Relaxed structures: Pnma SrNbO3(100) on Fm-3m Au(110)

1 cell of SrNbO3(100) on 4 of Au(110), with [001] along [1-10]; the film is strained by +2.3% and +2.1% in the plane and −2.0% along its normal. The learned potential PET-MAD placed the film on the substrate, for up to three pairs of terminations. DFT then relaxed up to 6 Å on each side of the interface, with the rest of the substrate held and the rest of the film rigid, and the same atoms of each slab alone.

The interface (32 Au, 10 Nb, 30 O and 10 Sr atoms), relaxed in r2SCAN+rVV10:
82
Lattice="5.8147 0 0 0 8.2232 0 0 0 40.32" pbc="T T F"
Au 1.46 2.052 7.274
Au 4.367 2.052 7.274
Au 1.46 6.164 7.274
Au 4.367 6.164 7.274
Au 0.004 4.108 8.533
Au 2.912 4.108 8.533
Au 0.004 8.22 8.533
Au 2.912 8.22 8.533
Au 1.458 2.054 10.117
Au 4.365 2.054 10.117
Au 1.458 6.166 10.117
Au 4.365 6.166 10.117
Au 0.002 0.001 11.531
Au 2.909 0.001 11.531
Au 0.002 4.112 11.531
Au 2.909 4.112 11.531
Au 1.448 2.062 13.014
Au 4.36 2.066 13.027
Au 1.449 6.173 13.007
Au 4.361 6.173 13.022
Au 2.898 0.02 14.436
Au 2.903 4.12 14.442
Au 5.81 0.023 14.457
Au 5.804 4.119 14.456
Au 1.435 6.202 15.919
Au 1.44 2.111 15.959
Au 4.348 2.084 15.996
Au 4.35 6.236 15.96
Au 0.03 0.039 17.411
Au 2.837 0.028 17.357
Au 0.009 4.199 17.386
Au 2.873 4.204 17.353
Sr 1.449 2.27 19.526
Nb 4.318 0.298 19.64
Nb 4.337 4.543 19.644
O 4.288 2.179 19.68
O 4.382 6.374 19.846
O 2.784 0.2 20.826
O 2.835 4.199 20.832
O 5.694 0.301 21.039
O 5.721 4.131 20.978
Nb 1.451 0.168 22.302
Sr 4.326 2.31 22.331
Nb 1.455 4.315 22.292
O 1.549 2.236 22.359
O 1.327 6.351 22.39
Sr 4.411 6.425 22.375
O 3.009 0.086 23.582
O 3.002 4.416 23.58
O 0.105 0.265 23.819
O 0.094 4.223 23.794
Sr 1.433 6.365 25.045
Nb 4.347 0.199 25.087
Sr 1.447 2.253 25.13
O 4.168 2.254 25.076
Nb 4.347 4.31 25.088
O 4.525 6.366 25.101
O 2.752 0.07 26.334
O 2.753 4.438 26.336
O 5.661 0.33 26.622
O 5.66 4.178 26.624
O 1.611 2.255 27.755
Sr 4.264 6.366 27.83
Nb 1.437 0.229 27.875
Sr 4.349 2.255 27.924
Nb 1.437 4.28 27.875
O 1.296 6.367 27.96
O 3.115 0.194 29.035
O 3.113 4.313 29.033
O 0.178 0.462 29.43
O 0.177 4.039 29.429
O 4.487 6.361 30.361
Nb 4.311 0.231 30.706
O 4.162 2.255 30.704
Nb 4.313 4.293 30.703
Sr 1.26 6.369 30.691
Sr 1.359 2.265 30.992
O 2.81 4.645 31.803
O 2.814 8.078 31.803
O 5.576 4.58 32.083
O 5.573 8.142 32.081
Sr 4.164 6.365 33.022

The strained slab of Pnma SrNbO3(100) alone (10 Nb, 30 O and 10 Sr atoms), relaxed in r2SCAN+rVV10:
50
Lattice="5.8147 0 0 0 8.2232 0 0 0 26.88" pbc="T T F"
Sr 0.545 2.259 6.785
O 3.763 2.259 7.014
Nb 3.624 0.138 7.221
O 1.739 0.216 7.178
O 1.74 4.3 7.178
Nb 3.625 4.379 7.222
O 3.767 6.371 7.176
O 5.266 0.324 8.31
O 5.268 4.193 8.308
Nb 1.449 0.171 9.212
Nb 1.45 4.346 9.211
O 1.457 2.258 9.251
O 1.338 6.37 9.364
Sr 4.265 2.259 9.622
Sr 4.516 6.37 9.58
O 2.981 0.124 10.648
O 2.98 4.394 10.649
O 0.172 0.271 10.948
O 0.171 4.249 10.949
O 4.156 2.259 12.144
Sr 1.421 6.37 12.113
Nb 4.336 0.204 12.155
Sr 1.435 2.258 12.197
Nb 4.335 4.315 12.156
O 4.514 6.371 12.168
O 2.741 0.075 13.402
O 2.742 4.443 13.403
O 5.649 0.335 13.689
O 5.648 4.183 13.691
O 1.599 2.26 14.823
Nb 1.426 0.234 14.943
Nb 1.425 4.285 14.942
Sr 4.253 6.371 14.897
Sr 4.338 2.26 14.992
O 1.285 6.372 15.028
O 3.103 0.199 16.103
O 3.101 4.318 16.101
O 0.166 0.467 16.497
O 0.166 4.044 16.497
O 4.476 6.366 17.429
Nb 4.299 0.236 17.773
O 4.15 2.26 17.772
Nb 4.301 4.298 17.771
Sr 1.248 6.374 17.759
Sr 1.347 2.27 18.06
O 2.798 4.65 18.87
O 2.802 8.083 18.871
O 5.561 8.147 19.148
O 5.565 4.585 19.151
Sr 4.152 6.37 20.09

The interface (32 Au, 10 Nb, 30 O and 10 Sr atoms), relaxed in r2SCAN+rVV10:
82
Lattice="5.8147 0 0 0 8.2232 0 0 0 38.4" pbc="T T F"
Au 1.46 2.052 6.707
Au 4.367 2.052 6.707
Au 1.46 6.164 6.707
Au 4.367 6.164 6.707
Au 0.004 4.108 7.966
Au 2.912 4.108 7.966
Au 0.004 8.22 7.966
Au 2.912 8.22 7.966
Au 1.458 2.054 9.55
Au 4.365 2.054 9.55
Au 1.458 6.166 9.55
Au 4.365 6.166 9.55
Au 0.002 0.001 10.964
Au 2.909 0.001 10.964
Au 0.002 4.112 10.964
Au 2.909 4.112 10.964
Au 1.422 2.06 12.438
Au 4.384 2.06 12.438
Au 1.422 6.171 12.438
Au 4.384 6.171 12.436
Au 2.894 0.007 13.78
Au 2.894 4.116 13.779
Au 5.808 0.013 13.963
Au 5.808 4.12 13.963
Au 1.374 2.07 15.438
Au 4.382 2.07 15.4
Au 1.374 6.183 15.432
Au 4.38 6.182 15.39
Au 2.888 0.012 16.498
Au 2.887 4.128 16.497
Au 5.759 0.013 17.029
Au 5.759 4.144 17.028
O 2.832 0.009 18.838
O 2.831 4.152 18.836
Sr 1.487 2.078 19.058
Sr 1.478 6.189 19.106
Nb 4.521 0.01 19.517
Nb 4.52 4.123 19.516
O 4.694 2.085 19.624
O 4.761 6.197 19.667
O 0.553 0.101 20.729
O 0.555 4.068 20.728
O 3.576 0.008 21.315
O 3.577 4.162 21.314
Nb 1.806 0.026 22.255
Sr 4.735 2.081 22.252
Nb 1.806 4.142 22.254
O 1.697 6.196 22.268
Sr 4.73 6.193 22.317
O 1.896 2.084 22.373
O 0.214 0.105 23.567
O 0.214 4.064 23.565
O 3.079 4.271 23.845
O 3.078 8.12 23.847
Nb 4.672 0.029 25.094
Sr 1.773 2.083 25.052
O 4.494 2.084 25.104
Nb 4.673 4.139 25.093
Sr 1.758 6.195 25.136
O 4.851 6.196 25.084
O 0.45 0.159 26.343
O 0.453 4.01 26.34
O 3.359 4.268 26.627
O 3.359 8.123 26.63
Sr 4.643 2.082 27.64
Sr 4.752 6.193 27.662
Nb 1.726 0.033 27.958
O 1.832 2.085 27.975
Nb 1.727 4.136 27.958
O 1.63 6.196 27.95
O 5.672 0.095 28.92
O 5.672 4.069 28.916
O 2.344 4.181 30.025
O 2.346 8.213 30.024
O 4.225 2.083 30.215
O 4.326 6.194 30.161
Nb 4.315 0.037 30.316
Nb 4.314 4.131 30.314
Sr 1.105 2.087 30.666
Sr 1.067 6.197 30.758
O 5.528 0.027 31.687
O 5.531 4.133 31.683

The strained slab of Pnma SrNbO3(100) alone (10 Nb, 30 O and 10 Sr atoms), relaxed in r2SCAN+rVV10:
50
Lattice="5.8147 0 0 0 8.2232 0 0 0 26.88" pbc="T T F"
O 3.677 0.021 6.832
O 3.678 4.161 6.831
Sr 2.334 2.091 7.835
Sr 2.263 6.203 7.91
Nb 4.926 0.024 8.157
Nb 4.926 4.159 8.156
O 5.108 6.203 8.231
O 4.974 2.091 8.271
O 1.087 0.086 8.634
O 1.086 4.095 8.634
O 3.695 4.213 9.64
O 3.695 8.192 9.642
Nb 1.835 0.026 10.634
O 1.933 2.091 10.636
Nb 1.835 4.157 10.633
O 1.715 6.203 10.574
Sr 4.615 2.091 10.844
Sr 4.713 6.203 10.877
O 0.205 0.118 11.843
O 0.205 4.065 11.841
O 3.073 4.278 12.197
O 3.072 8.127 12.199
Nb 4.666 0.036 13.445
Sr 1.766 2.091 13.403
Nb 4.667 4.146 13.444
O 4.845 6.203 13.436
O 4.487 2.092 13.456
Sr 1.751 6.202 13.488
O 0.444 0.166 14.694
O 0.447 4.017 14.691
O 3.353 4.275 14.978
O 3.353 8.131 14.981
Sr 4.636 2.089 15.992
Sr 4.745 6.2 16.014
Nb 1.719 0.04 16.309
O 1.826 2.092 16.327
Nb 1.721 4.144 16.309
O 1.623 6.203 16.301
O 5.666 0.102 17.271
O 5.665 4.076 17.268
O 2.338 4.188 18.377
O 2.34 8.22 18.376
O 4.32 6.201 18.513
O 4.219 2.09 18.567
Nb 4.308 0.044 18.668
Nb 4.308 4.138 18.665
Sr 1.099 2.095 19.018
Sr 1.061 6.205 19.109
O 5.522 0.034 20.038
O 5.524 4.14 20.035

The interface (32 Au, 10 Nb, 30 O and 10 Sr atoms), relaxed in r2SCAN+rVV10:
82
Lattice="5.8147 0 0 0 8.2232 0 0 0 40.32" pbc="T T F"
Au 1.46 2.052 7.351
Au 4.367 2.052 7.351
Au 1.46 6.164 7.351
Au 4.367 6.164 7.351
Au 0.004 4.108 8.61
Au 2.912 4.108 8.61
Au 0.004 8.22 8.61
Au 2.912 8.22 8.61
Au 1.458 2.054 10.194
Au 4.365 2.054 10.194
Au 1.458 6.166 10.194
Au 4.365 6.166 10.194
Au 0.002 0.001 11.608
Au 2.909 0.001 11.608
Au 0.002 4.112 11.608
Au 2.909 4.112 11.608
Au 1.452 2.063 13.089
Au 4.361 2.061 13.115
Au 1.453 6.158 13.1
Au 4.362 6.162 13.101
Au 2.906 0.02 14.477
Au 5.813 0.019 14.482
Au 2.907 4.088 14.508
Au 5.811 4.089 14.511
Au 4.353 6.144 16.024
Au 1.447 6.16 16.048
Au 1.448 2.069 16.082
Au 4.36 2.084 16.21
Au 2.913 8.171 17.323
Au 5.791 8.162 17.335
Au 2.898 4.176 17.406
Au 5.809 4.183 17.414
Sr 1.428 1.958 19.341
Sr 4.335 6.357 19.819
O 2.848 8.215 20.602
O 2.838 3.646 20.66
O 0.015 0.026 20.779
O 0.077 3.589 20.818
Sr 4.296 1.885 21.825
Nb 1.507 4.021 21.874
Nb 1.494 8.045 21.867
O 1.502 5.973 22.01
O 1.633 1.777 22.246
O 3.13 3.929 23.391
O 3.158 7.918 23.375
O 0.317 3.852 23.643
O 0.321 8.016 23.655
Sr 1.58 1.843 24.748
O 4.408 1.826 24.749
Nb 4.486 3.914 24.711
Sr 1.59 5.963 24.672
Nb 4.487 7.966 24.701
O 4.656 5.935 24.917
O 2.899 7.867 26.049
O 2.9 4.012 26.051
O 5.806 3.752 26.339
O 5.807 8.127 26.337
Sr 4.501 5.939 27.543
O 1.765 1.829 27.576
Sr 4.486 1.827 27.628
Nb 1.586 3.885 27.585
O 1.407 5.94 27.596
Nb 1.587 7.995 27.584
O 3.226 3.963 28.784
O 3.224 7.921 28.793
O 0.234 3.797 29.093
O 0.235 8.074 29.094
Sr 1.74 1.829 30.15
Sr 1.506 5.939 30.112
O 4.374 1.828 30.358
Nb 4.497 3.852 30.526
O 4.522 5.94 30.477
Nb 4.508 8.022 30.531
O 2.499 3.997 31.401
O 2.502 7.856 31.426
Nb 0.841 3.864 32.502
Nb 0.859 8.12 32.499
O 1.069 1.839 32.606
O 4.774 3.873 32.583
O 4.797 7.965 32.589
O 1.022 5.895 32.744
Sr 3.596 5.937 32.95

The strained slab of Pnma SrNbO3(100) alone (10 Nb, 30 O and 10 Sr atoms), relaxed in r2SCAN+rVV10:
50
Lattice="5.8147 0 0 0 8.2232 0 0 0 26.88" pbc="T T F"
Sr 1.363 1.824 6.787
O 2.79 0.057 7.732
O 2.788 3.59 7.732
O 0.018 0.104 8.022
O 0.02 3.545 8.021
Sr 4.443 5.952 8.827
Sr 4.294 1.83 9.126
Nb 1.537 3.91 9.098
O 1.365 5.938 9.091
Nb 1.538 7.974 9.101
O 1.688 1.824 9.459
O 3.206 4.142 10.392
O 3.205 7.732 10.392
O 0.329 3.879 10.793
O 0.326 7.996 10.791
O 4.313 1.826 11.845
Nb 4.479 3.916 11.925
Sr 1.576 5.939 11.879
Nb 4.479 7.965 11.926
Sr 1.52 1.83 11.973
O 4.652 5.939 12.046
O 2.881 4.011 13.19
O 2.88 7.866 13.188
O 5.787 3.752 13.478
O 5.788 8.126 13.476
O 1.745 1.828 14.715
Nb 1.566 3.884 14.725
O 1.388 5.939 14.735
Sr 4.481 5.938 14.682
Nb 1.567 7.994 14.723
Sr 4.467 1.827 14.767
O 3.206 3.962 15.923
O 3.204 7.92 15.932
O 0.215 3.796 16.232
O 0.215 8.073 16.233
Sr 1.72 1.828 17.289
Sr 1.487 5.939 17.251
O 4.354 1.827 17.497
O 4.502 5.939 17.617
Nb 4.477 3.852 17.665
Nb 4.488 8.021 17.67
O 2.48 3.996 18.54
O 2.483 7.855 18.566
Nb 0.822 3.864 19.641
Nb 0.839 8.119 19.639
O 1.05 1.838 19.745
O 4.754 3.873 19.722
O 4.777 7.965 19.728
O 1.002 5.895 19.884
Sr 3.577 5.937 20.089
